Relaxed structures: Pnma K2SO4(100) on Fd-3m Si(110)

2 cells of K2SO4(100) on 5 of Si(110), with [010] along [001]; the film is strained by −3.2% and −4.3% in the plane and +3.6% along its normal. The learned potential PET-MAD placed the film on the substrate, for up to three pairs of terminations. DFT then relaxed up to 6 Å on each side of the interface, with the rest of the substrate held and the rest of the film rigid, and the same atoms of each slab alone.

The interface (10 H, 40 K, 80 O, 20 S and 120 Si atoms), relaxed in r2SCAN+rVV10:
270
Lattice="0 5.431 0 -19.2015 0 0 0 0 57.6" pbc="T T F"
H -19.193 2.223 6.91
H -15.353 2.223 6.91
H -11.513 2.223 6.91
H -7.673 2.223 6.91
H -3.832 2.223 6.91
H -17.27 4.58 6.91
H -13.43 4.58 6.91
H -9.589 4.58 6.91
H -5.749 4.58 6.91
H -1.909 4.58 6.91
Si -17.274 0.02 8.126
Si -13.434 0.02 8.126
Si -9.593 0.02 8.126
Si -5.753 0.02 8.126
Si -1.913 0.02 8.126
Si -19.193 1.355 8.127
Si -15.353 1.355 8.127
Si -11.513 1.355 8.127
Si -7.672 1.355 8.127
Si -3.832 1.355 8.127
Si -19.196 2.723 10.027
Si -15.355 2.723 10.027
Si -11.515 2.723 10.027
Si -7.675 2.723 10.027
Si -3.834 2.723 10.027
Si -17.275 4.077 10.025
Si -13.434 4.077 10.025
Si -9.594 4.077 10.025
Si -5.754 4.077 10.025
Si -1.913 4.077 10.025
Si -17.279 0.004 11.94
Si -13.439 0.004 11.94
Si -9.598 0.004 11.94
Si -5.758 0.004 11.94
Si -1.918 0.004 11.94
Si -19.198 1.359 11.939
Si -15.357 1.359 11.939
Si -11.517 1.359 11.939
Si -7.677 1.359 11.939
Si -3.836 1.359 11.939
Si -15.361 2.716 13.854
Si -11.521 2.716 13.854
Si -7.681 2.716 13.854
Si -3.84 2.716 13.854
Si 0 2.716 13.854
Si -17.281 4.073 13.854
Si -13.441 4.073 13.854
Si -9.601 4.073 13.854
Si -5.76 4.073 13.854
Si -1.92 4.073 13.854
Si -17.281 0 15.774
Si -13.441 0 15.774
Si -9.601 0 15.774
Si -5.76 0 15.774
Si -1.92 0 15.774
Si -15.361 1.358 15.774
Si -11.521 1.358 15.774
Si -7.681 1.358 15.774
Si -3.84 1.358 15.774
Si 0 1.358 15.774
Si -15.361 2.716 17.694
Si -11.521 2.716 17.694
Si -7.681 2.716 17.694
Si -3.84 2.716 17.694
Si 0 2.716 17.694
Si -17.281 4.073 17.694
Si -13.441 4.073 17.694
Si -9.601 4.073 17.694
Si -5.76 4.073 17.694
Si -1.92 4.073 17.694
Si -17.281 0 19.614
Si -13.441 0 19.614
Si -9.601 0 19.614
Si -5.76 0 19.614
Si -1.92 0 19.614
Si -15.361 1.358 19.614
Si -11.521 1.358 19.614
Si -7.681 1.358 19.614
Si -3.84 1.358 19.614
Si 0 1.358 19.614
Si -15.361 2.716 21.534
Si -11.521 2.716 21.534
Si -7.681 2.716 21.534
Si -3.84 2.716 21.534
Si 0 2.716 21.534
Si -17.281 4.073 21.534
Si -13.441 4.073 21.534
Si -9.601 4.073 21.534
Si -5.76 4.073 21.534
Si -1.92 4.073 21.534
Si -17.281 0 23.454
Si -13.441 0 23.454
Si -9.601 0 23.454
Si -5.76 0 23.454
Si -1.92 0 23.454
Si -15.361 1.358 23.454
Si -11.521 1.358 23.454
Si -7.681 1.358 23.454
Si -3.84 1.358 23.454
Si 0 1.358 23.454
Si -19.19 2.694 25.401
Si -15.374 2.716 25.382
Si -11.52 2.703 25.405
Si -7.68 2.718 25.386
Si -3.857 2.71 25.385
Si -17.284 4.075 25.368
Si -13.448 4.071 25.391
Si -9.597 4.077 25.389
Si -5.771 4.082 25.371
Si -1.92 4.058 25.386
Si -17.264 0.015 27.301
Si -13.494 0.079 27.297
Si -9.551 0.069 27.303
Si -5.794 0.055 27.287
Si -1.928 0.089 27.267
Si -11.517 1.344 27.349
Si -3.869 1.389 27.335
Si -19.179 1.371 27.365
Si -15.396 1.454 27.368
Si -7.67 1.476 27.386
Si -1.928 3.647 28.586
Si -13.551 3.669 28.682
Si -5.844 3.7 28.749
Si -17.241 3.679 28.797
Si -9.49 3.743 28.795
Si -3.875 2.635 29.343
Si -11.519 2.717 29.255
Si -0.016 2.604 29.383
Si -15.373 2.491 29.547
Si -7.671 2.506 29.574
K -12.062 0.241 31.31
K -2.365 0.314 31.305
O -9.411 0.07 31.669
O -18.906 0.148 31.764
K -16.003 0.294 32.7
K -6.379 0.313 32.675
O -13.512 1.786 32.723
O -3.883 1.791 32.742
O -13.525 4.21 32.689
O -3.864 4.217 32.682
O -5.964 3.026 32.843
O -15.604 2.998 32.88
S -9.439 0.25 33.142
S -19.013 0.278 33.236
S -4.542 3.022 33.244
S -14.174 3.002 33.253
O -8.777 1.513 33.529
O -10.861 0.295 33.607
O -1.254 0.312 33.628
O -18.372 1.523 33.701
O -8.768 4.551 33.816
O -18.378 4.553 33.898
K -11.016 2.995 34.045
K -1.412 3.016 34.074
O -14.017 3.024 34.733
O -4.417 3.052 34.727
K -13.102 0.292 35.029
K -3.497 0.302 35.033
K -7.226 2.992 35.208
K -16.819 3.002 35.251
O -15.818 0.302 35.518
O -6.224 0.304 35.517
K -9.241 0.29 36.435
K -18.841 0.301 36.472
O -11.594 1.804 36.665
O -1.994 1.81 36.664
O -11.586 4.221 36.657
O -1.988 4.226 36.662
O -19.11 3.013 36.768
O -9.508 3.005 36.762
S -15.729 0.302 36.996
S -6.129 0.302 36.996
S -10.926 3.012 37.203
S -1.326 3.017 37.205
O -14.311 0.299 37.437
O -4.71 0.299 37.437
O -16.408 1.507 37.527
O -6.808 1.507 37.527
O -16.377 4.521 37.537
O -6.776 4.521 37.537
K -14.053 3.013 37.727
K -4.452 3.013 37.727
O -11.023 3.019 38.68
O -1.422 3.019 38.68
K -12.048 0.291 38.9
K -2.447 0.291 38.9
K -17.867 3.025 39.125
K -8.266 3.025 39.125
O -18.89 0.295 39.346
O -9.29 0.295 39.346
K -15.864 0.306 40.298
K -6.263 0.306 40.298
O -13.511 1.814 40.489
O -3.91 1.814 40.489
O -13.539 4.232 40.491
O -3.939 4.232 40.491
O -15.606 3.024 40.591
O -6.005 3.024 40.591
S -18.988 0.301 40.82
S -9.388 0.301 40.82
S -14.188 3.018 41.026
S -4.588 3.018 41.026
O -10.805 0.312 41.257
O -1.204 0.312 41.257
O -18.334 1.511 41.356
O -8.734 1.511 41.356
O -18.314 4.525 41.356
O -8.714 4.525 41.356
K -11.065 3.023 41.55
K -1.464 3.023 41.55
O -14.087 3.011 42.5
O -4.486 3.011 42.5
K -13.066 0.315 42.72
K -3.465 0.315 42.72
K -16.848 3.006 42.948
K -7.248 3.006 42.948
O -15.822 0.301 43.167
O -6.222 0.301 43.167
K -18.855 0.3 44.121
K -9.254 0.3 44.121
O -11.575 1.806 44.311
O -1.975 1.806 44.311
O -11.61 4.223 44.319
O -2.009 4.223 44.319
O -19.112 3.018 44.409
O -9.511 3.018 44.409
S -15.727 0.302 44.641
S -6.127 0.302 44.641
S -10.928 3.019 44.849
S -1.328 3.019 44.849
O -14.312 0.305 45.083
O -4.711 0.305 45.083
O -16.401 1.506 45.185
O -6.8 1.506 45.185
O -16.394 4.524 45.185
O -6.793 4.524 45.185
K -14.036 3.018 45.386
K -4.436 3.018 45.386
O -11.021 3.02 46.329
O -1.42 3.02 46.329
K -12.002 0.302 46.635
K -2.401 0.302 46.635
K -17.923 3.019 46.85
K -8.322 3.019 46.85
O -18.775 0.299 47.233
O -9.174 0.299 47.233
K -15.855 0.303 47.75
K -6.254 0.303 47.75
O -13.632 1.821 48.033
O -4.031 1.821 48.033
O -13.63 4.226 48.062
O -4.029 4.226 48.062
O -15.713 3.022 48.271
O -6.112 3.022 48.271
S -14.261 3.017 48.63
S -4.66 3.017 48.63
S -18.954 0.306 48.712
S -9.354 0.306 48.712
O -10.788 0.302 49.058
O -1.187 0.302 49.058
K -11.266 3.019 49.192
K -1.666 3.019 49.192
O -18.31 1.525 49.263
O -8.71 1.525 49.263
O -18.298 4.531 49.274
O -8.697 4.531 49.274
O -14.127 2.998 50.105
O -4.527 2.998 50.105
K -16.756 3.012 50.643
K -7.155 3.012 50.643

The strained slab of Pnma K2SO4(100) alone (40 K, 80 O and 20 S atoms), relaxed in r2SCAN+rVV10:
140
Lattice="0 5.431 0 -19.2015 0 0 0 0 33.6" pbc="T T F"
K -12.027 0.349 7.094
K -2.427 0.34 7.104
O -19.005 0.318 7.629
O -9.403 0.306 7.632
O -13.005 2.599 7.985
O -3.398 2.58 8.015
K -6.655 0.348 8.322
K -16.253 0.363 8.299
O -15.403 2.886 8.405
O -5.796 2.863 8.432
O -13.898 4.772 8.528
O -4.298 4.756 8.531
S -14.039 3.309 8.78
S -4.433 3.297 8.802
S -19.102 0.292 9.103
S -9.508 0.297 9.106
O -10.951 0.285 9.493
O -1.34 0.275 9.499
O -18.438 4.52 9.647
O -18.457 1.488 9.687
O -8.865 1.5 9.68
O -8.848 4.531 9.667
K -11.028 3.013 9.98
K -1.416 3.006 9.986
O -13.812 3.052 10.232
O -4.206 3.058 10.257
K -13.142 0.373 10.902
K -3.538 0.375 10.902
K -16.717 3.028 10.969
K -7.124 3.027 10.976
O -15.822 0.328 11.401
O -6.221 0.328 11.401
K -18.843 0.325 12.342
K -9.243 0.326 12.344
O -11.612 4.251 12.547
O -2.01 4.252 12.548
O -11.609 1.838 12.553
O -2.007 1.838 12.553
O -19.121 3.046 12.643
O -9.521 3.046 12.643
S -15.735 0.331 12.882
S -6.135 0.331 12.882
S -10.936 3.047 13.088
S -1.335 3.047 13.088
O -14.315 0.328 13.322
O -4.715 0.328 13.322
O -16.412 1.536 13.412
O -6.812 1.536 13.412
O -16.381 4.55 13.422
O -6.78 4.55 13.422
K -14.056 3.042 13.611
K -4.456 3.042 13.611
O -11.027 3.048 14.565
O -1.426 3.048 14.565
K -12.052 0.32 14.785
K -2.451 0.32 14.785
K -17.871 3.054 15.01
K -8.27 3.054 15.01
O -18.894 0.324 15.23
O -9.294 0.324 15.23
K -15.868 0.335 16.183
K -6.267 0.335 16.183
O -13.515 1.843 16.374
O -3.914 1.843 16.374
O -13.543 4.261 16.376
O -3.943 4.261 16.376
O -15.61 3.053 16.476
O -6.009 3.053 16.476
S -18.992 0.33 16.705
S -9.392 0.33 16.705
S -14.192 3.047 16.911
S -4.591 3.047 16.911
O -10.809 0.34 17.142
O -1.208 0.34 17.142
O -18.338 1.54 17.241
O -8.738 1.54 17.241
O -18.319 4.554 17.241
O -8.718 4.554 17.241
K -11.069 3.052 17.435
K -1.468 3.052 17.435
O -14.091 3.04 18.385
O -4.49 3.04 18.385
K -13.07 0.344 18.605
K -3.469 0.344 18.605
K -16.852 3.034 18.833
K -7.252 3.034 18.833
O -15.826 0.33 19.052
O -6.226 0.33 19.052
K -18.859 0.328 20.006
K -9.258 0.328 20.006
O -11.579 1.835 20.195
O -1.979 1.835 20.195
O -11.614 4.251 20.204
O -2.013 4.251 20.204
O -19.116 3.046 20.294
O -9.515 3.046 20.294
S -15.731 0.331 20.526
S -6.131 0.331 20.526
S -10.932 3.048 20.734
S -1.332 3.048 20.734
O -14.316 0.334 20.967
O -4.715 0.334 20.967
O -16.405 1.535 21.07
O -6.804 1.535 21.07
O -16.398 4.553 21.07
O -6.797 4.553 21.07
K -14.04 3.047 21.271
K -4.439 3.047 21.271
O -11.025 3.049 22.214
O -1.424 3.049 22.214
K -12.005 0.331 22.519
K -2.405 0.331 22.519
K -17.927 3.048 22.735
K -8.326 3.048 22.735
O -18.779 0.328 23.118
O -9.178 0.328 23.118
K -15.859 0.332 23.635
K -6.258 0.332 23.635
O -13.636 1.85 23.918
O -4.035 1.85 23.918
O -13.634 4.255 23.947
O -4.033 4.255 23.947
O -15.716 3.051 24.156
O -6.116 3.051 24.156
S -14.265 3.046 24.515
S -4.665 3.046 24.515
S -18.959 0.335 24.597
S -9.358 0.335 24.597
O -10.792 0.331 24.943
O -1.191 0.331 24.943
O -18.314 1.554 25.148
O -8.714 1.554 25.148
K -11.27 3.048 25.077
K -1.67 3.048 25.077
O -18.302 4.56 25.159
O -8.701 4.56 25.159
O -14.132 3.026 25.989
O -4.531 3.026 25.989
K -16.76 3.041 26.528
K -7.16 3.041 26.528

The interface (10 H, 40 K, 80 O, 20 S and 120 Si atoms), relaxed in r2SCAN+rVV10:
270
Lattice="0 5.431 0 -19.2015 0 0 0 0 57.6" pbc="T T F"
H -19.193 2.223 7.151
H -15.353 2.223 7.151
H -11.513 2.223 7.151
H -7.673 2.223 7.151
H -3.832 2.223 7.151
H -17.27 4.58 7.15
H -13.43 4.58 7.15
H -9.589 4.58 7.15
H -5.749 4.58 7.15
H -1.909 4.58 7.15
Si -17.274 0.02 8.366
Si -13.434 0.02 8.366
Si -9.593 0.02 8.366
Si -5.753 0.02 8.366
Si -1.913 0.02 8.366
Si -19.193 1.355 8.367
Si -15.353 1.355 8.367
Si -11.513 1.355 8.367
Si -7.672 1.355 8.367
Si -3.832 1.355 8.367
Si -19.196 2.723 10.267
Si -15.355 2.723 10.267
Si -11.515 2.723 10.267
Si -7.675 2.723 10.267
Si -3.834 2.723 10.267
Si -17.275 4.077 10.265
Si -13.434 4.077 10.265
Si -9.594 4.077 10.265
Si -5.754 4.077 10.265
Si -1.913 4.077 10.265
Si -17.279 0.004 12.18
Si -13.439 0.004 12.18
Si -9.598 0.004 12.18
Si -5.758 0.004 12.18
Si -1.918 0.004 12.18
Si -19.198 1.359 12.179
Si -15.357 1.359 12.179
Si -11.517 1.359 12.179
Si -7.677 1.359 12.179
Si -3.836 1.359 12.179
Si -15.361 2.716 14.094
Si -11.521 2.716 14.094
Si -7.681 2.716 14.094
Si -3.84 2.716 14.094
Si 0 2.716 14.094
Si -17.281 4.073 14.094
Si -13.441 4.073 14.094
Si -9.601 4.073 14.094
Si -5.76 4.073 14.094
Si -1.92 4.073 14.094
Si -17.281 0 16.014
Si -13.441 0 16.014
Si -9.601 0 16.014
Si -5.76 0 16.014
Si -1.92 0 16.014
Si -15.361 1.358 16.014
Si -11.521 1.358 16.014
Si -7.681 1.358 16.014
Si -3.84 1.358 16.014
Si 0 1.358 16.014
Si -15.361 2.716 17.934
Si -11.521 2.716 17.934
Si -7.681 2.716 17.934
Si -3.84 2.716 17.934
Si 0 2.716 17.934
Si -17.281 4.073 17.934
Si -13.441 4.073 17.934
Si -9.601 4.073 17.934
Si -5.76 4.073 17.934
Si -1.92 4.073 17.934
Si -17.281 0 19.854
Si -13.441 0 19.854
Si -9.601 0 19.854
Si -5.76 0 19.854
Si -1.92 0 19.854
Si -15.361 1.358 19.854
Si -11.521 1.358 19.854
Si -7.681 1.358 19.854
Si -3.84 1.358 19.854
Si 0 1.358 19.854
Si -15.361 2.716 21.774
Si -11.521 2.716 21.774
Si -7.681 2.716 21.774
Si -3.84 2.716 21.774
Si 0 2.716 21.774
Si -17.281 4.073 21.774
Si -13.441 4.073 21.774
Si -9.601 4.073 21.774
Si -5.76 4.073 21.774
Si -1.92 4.073 21.774
Si -17.281 0 23.694
Si -13.441 0 23.694
Si -9.601 0 23.694
Si -5.76 0 23.694
Si -1.92 0 23.694
Si -15.361 1.358 23.694
Si -11.521 1.358 23.694
Si -7.681 1.358 23.694
Si -3.84 1.358 23.694
Si 0 1.358 23.694
Si -19.189 2.698 25.62
Si -15.354 2.726 25.614
Si -11.507 2.695 25.648
Si -7.686 2.729 25.624
Si -3.849 2.712 25.61
Si -1.912 4.035 25.597
Si -17.274 4.078 25.621
Si -13.428 4.072 25.622
Si -9.595 4.088 25.62
Si -5.773 4.089 25.626
Si -17.233 0.053 27.534
Si -13.464 0.051 27.54
Si -5.824 0.084 27.533
Si -3.795 1.269 27.498
Si -0.025 1.289 27.532
Si -9.538 0.044 27.551
Si -11.502 1.349 27.595
Si -15.354 1.462 27.585
Si -7.689 1.524 27.641
Si -1.906 5.306 27.554
Si -3.734 3.073 28.933
Si -13.452 3.666 28.969
Si -9.491 3.671 29.004
Si -5.921 3.749 29.036
Si -0.083 2.99 29.105
Si -17.135 3.766 29.09
Si -11.472 2.61 29.589
Si -15.318 2.487 29.747
Si -1.915 4.304 29.713
Si -7.686 2.469 29.88
K -3.65 1.147 31.853
K -13.208 1.159 31.996
O -4.353 3.889 31.965
O -13.699 3.949 32.062
O -18.497 2.421 32.913
O -18.498 5.418 32.932
O -8.857 2.398 33.011
K -11.065 3.888 33.015
O -8.845 5.4 33.001
O -1.386 1.21 33.103
K -1.539 3.921 33.095
O -10.942 1.17 33.188
O -15.759 3.912 33.391
S -14.291 3.921 33.435
S -4.731 3.886 33.409
S -19.129 1.208 33.456
S -9.487 1.177 33.543
O -6.186 3.889 33.59
O -4.148 2.672 34.038
O -4.144 5.097 34.045
K -16.125 1.207 34.132
O -13.799 2.701 34.124
K -6.492 1.176 34.212
O -13.818 5.125 34.166
O -18.993 1.218 34.949
O -9.352 1.177 35.033
K -17.93 3.92 35.164
K -8.342 3.902 35.219
K -2.505 1.197 35.529
K -12.112 1.202 35.556
O -11.082 3.912 35.736
O -1.481 3.915 35.738
K -14.092 3.916 36.736
K -4.492 3.911 36.71
O -16.44 2.407 36.863
O -6.83 2.402 36.865
O -16.437 5.423 36.866
O -6.827 5.417 36.872
O -14.353 1.203 37.005
O -4.746 1.197 37
S -10.981 3.916 37.213
S -1.38 3.916 37.216
S -15.774 1.201 37.415
S -6.168 1.196 37.419
O -19.166 3.913 37.653
O -9.565 3.913 37.653
O -11.662 5.121 37.743
O -2.061 5.121 37.743
O -11.631 2.704 37.753
O -2.03 2.704 37.753
K -18.907 1.195 37.943
K -9.306 1.195 37.943
O -15.877 1.202 38.896
O -6.276 1.202 38.896
K -16.902 3.905 39.116
K -7.301 3.905 39.116
K -13.12 1.208 39.341
K -3.52 1.208 39.341
O -14.144 3.909 39.562
O -4.543 3.909 39.562
K -11.117 3.92 40.514
K -1.517 3.92 40.514
O -18.394 2.414 40.707
O -8.793 2.414 40.707
O -18.366 5.428 40.705
O -8.765 5.428 40.705
O -10.859 1.207 40.807
O -1.259 1.207 40.807
S -14.242 3.914 41.036
S -4.641 3.914 41.036
S -19.043 1.201 41.242
S -9.442 1.201 41.242
O -15.659 3.925 41.473
O -6.059 3.925 41.473
O -13.568 2.708 41.572
O -3.967 2.708 41.572
O -13.588 5.125 41.572
O -3.987 5.125 41.572
K -15.919 1.206 41.766
K -6.318 1.206 41.766
O -18.941 1.194 42.717
O -9.341 1.194 42.717
K -17.921 3.929 42.936
K -8.32 3.929 42.936
K -12.102 1.188 43.164
K -2.501 1.188 43.164
O -11.076 3.915 43.383
O -1.475 3.915 43.383
K -14.108 3.913 44.337
K -4.508 3.913 44.337
O -16.464 2.405 44.535
O -6.863 2.405 44.535
O -16.43 5.42 44.527
O -6.829 5.42 44.527
O -14.365 1.2 44.625
O -4.765 1.2 44.625
S -10.981 3.915 44.858
S -1.38 3.915 44.858
S -15.781 1.202 45.065
S -6.18 1.202 45.065
O -19.163 3.92 45.286
O -9.562 3.92 45.286
O -11.64 2.706 45.407
O -2.039 2.706 45.407
O -11.646 5.121 45.407
O -2.046 5.121 45.407
K -18.887 1.202 45.591
K -9.286 1.202 45.591
O -15.889 1.2 46.54
O -6.289 1.2 46.54
K -16.912 3.918 46.751
K -7.311 3.918 46.751
K -13.13 1.2 47.08
K -3.529 1.2 47.08
O -14.234 3.909 47.267
O -4.634 3.909 47.267
K -11.295 3.917 48.109
K -1.694 3.917 48.109
O -18.528 2.416 48.268
O -8.927 2.416 48.268
O -18.528 5.422 48.263
O -8.927 5.422 48.263
O -10.938 1.203 48.832
O -1.338 1.203 48.832
S -14.306 3.915 48.763
S -4.705 3.915 48.763
S -19.075 1.202 48.932
S -9.474 1.202 48.932
K -15.887 1.202 49.216
K -6.287 1.202 49.216
O -15.751 3.917 49.182
O -6.15 3.917 49.182
O -13.653 2.703 49.275
O -4.052 2.703 49.275
O -13.653 5.131 49.267
O -4.053 5.131 49.267
O -18.608 1.198 50.351
O -9.007 1.198 50.351
K -18.042 3.917 50.466
K -8.442 3.917 50.466

The strained slab of Pnma K2SO4(100) alone (40 K, 80 O and 20 S atoms), relaxed in r2SCAN+rVV10:
140
Lattice="0 5.431 0 -19.2015 0 0 0 0 32" pbc="T T F"
K -13.204 1.215 6.683
K -3.603 1.215 6.683
O -13.765 3.93 6.798
O -4.164 3.93 6.798
O -18.435 0 7.884
O -8.834 0 7.884
O -18.435 2.429 7.888
O -8.834 2.43 7.888
K -11.06 3.93 7.922
K -1.46 3.93 7.922
O -10.931 1.215 7.971
O -1.331 1.215 7.971
S -14.245 3.931 8.212
S -4.644 3.931 8.212
O -15.71 3.931 8.303
O -6.11 3.931 8.303
S -19.088 1.214 8.394
S -9.487 1.214 8.394
O -13.705 2.717 8.882
O -4.104 2.717 8.882
O -13.705 5.146 8.88
O -4.104 5.146 8.88
K -16.064 1.215 9.034
K -6.463 1.215 9.034
O -19.017 1.211 9.889
O -9.416 1.211 9.889
K -17.905 3.93 10.068
K -8.304 3.93 10.068
K -12.097 1.216 10.39
K -2.496 1.216 10.39
O -11.067 3.929 10.597
O -1.467 3.929 10.597
K -14.067 3.93 11.549
K -4.466 3.93 11.549
O -16.41 0.004 11.728
O -6.81 0.004 11.728
O -16.415 2.419 11.723
O -6.814 2.419 11.723
O -14.331 1.216 11.86
O -4.73 1.216 11.86
S -10.964 3.931 12.074
S -1.363 3.931 12.074
S -15.752 1.214 12.278
S -6.152 1.214 12.278
O -19.148 3.928 12.513
O -9.548 3.928 12.513
O -11.613 2.719 12.613
O -2.013 2.719 12.613
O -11.645 5.136 12.602
O -2.044 5.136 12.602
K -18.89 1.211 12.803
K -9.289 1.211 12.803
O -15.86 1.217 13.756
O -6.259 1.217 13.756
K -16.885 3.92 13.976
K -7.284 3.92 13.976
K -13.103 1.223 14.201
K -3.502 1.223 14.201
O -14.127 3.924 14.421
O -4.526 3.924 14.421
K -11.1 3.935 15.374
K -1.499 3.935 15.374
O -18.348 0.012 15.565
O -8.748 0.012 15.565
O -18.377 2.43 15.567
O -8.776 2.43 15.567
O -10.842 1.222 15.666
O -1.242 1.222 15.666
S -14.225 3.93 15.896
S -4.624 3.93 15.896
S -19.025 1.216 16.102
S -9.425 1.216 16.102
O -15.642 3.941 16.333
O -6.041 3.941 16.333
O -13.551 2.723 16.432
O -3.95 2.723 16.432
O -13.571 5.14 16.432
O -3.97 5.14 16.432
K -15.902 1.221 16.626
K -6.301 1.221 16.626
O -18.924 1.209 17.576
O -9.323 1.209 17.576
K -17.903 3.944 17.796
K -8.303 3.944 17.796
K -12.085 1.203 18.024
K -2.484 1.203 18.024
O -11.059 3.93 18.243
O -1.458 3.93 18.243
K -14.091 3.929 19.197
K -4.49 3.929 19.197
O -16.413 0.004 19.387
O -6.812 0.004 19.387
O -16.447 2.421 19.395
O -6.846 2.421 19.395
O -14.348 1.216 19.485
O -4.747 1.216 19.485
S -10.964 3.931 19.717
S -1.363 3.931 19.717
S -15.764 1.218 19.925
S -6.163 1.218 19.925
O -19.145 3.936 20.146
O -9.545 3.936 20.146
O -11.622 2.721 20.267
O -2.022 2.721 20.267
O -11.629 5.137 20.267
O -2.028 5.137 20.267
K -18.869 1.217 20.451
K -9.268 1.217 20.451
O -15.872 1.216 21.4
O -6.271 1.216 21.4
K -16.894 3.933 21.61
K -7.294 3.933 21.61
K -13.113 1.216 21.939
K -3.512 1.216 21.939
O -14.217 3.925 22.127
O -4.616 3.925 22.127
K -11.277 3.932 22.969
K -1.677 3.932 22.969
O -18.511 0.007 23.123
O -8.91 0.007 23.123
O -18.51 2.431 23.128
O -8.91 2.431 23.128
S -14.289 3.93 23.623
S -4.688 3.93 23.623
O -10.921 1.218 23.692
O -1.32 1.218 23.692
S -19.057 1.217 23.792
S -9.457 1.217 23.792
O -15.734 3.933 24.042
O -6.133 3.933 24.042
K -15.87 1.217 24.076
K -6.269 1.217 24.076
O -13.636 2.718 24.135
O -4.035 2.718 24.135
O -13.636 5.146 24.127
O -4.035 5.146 24.127
O -18.591 1.213 25.211
O -8.99 1.213 25.211
K -18.025 3.933 25.325
K -8.425 3.933 25.325
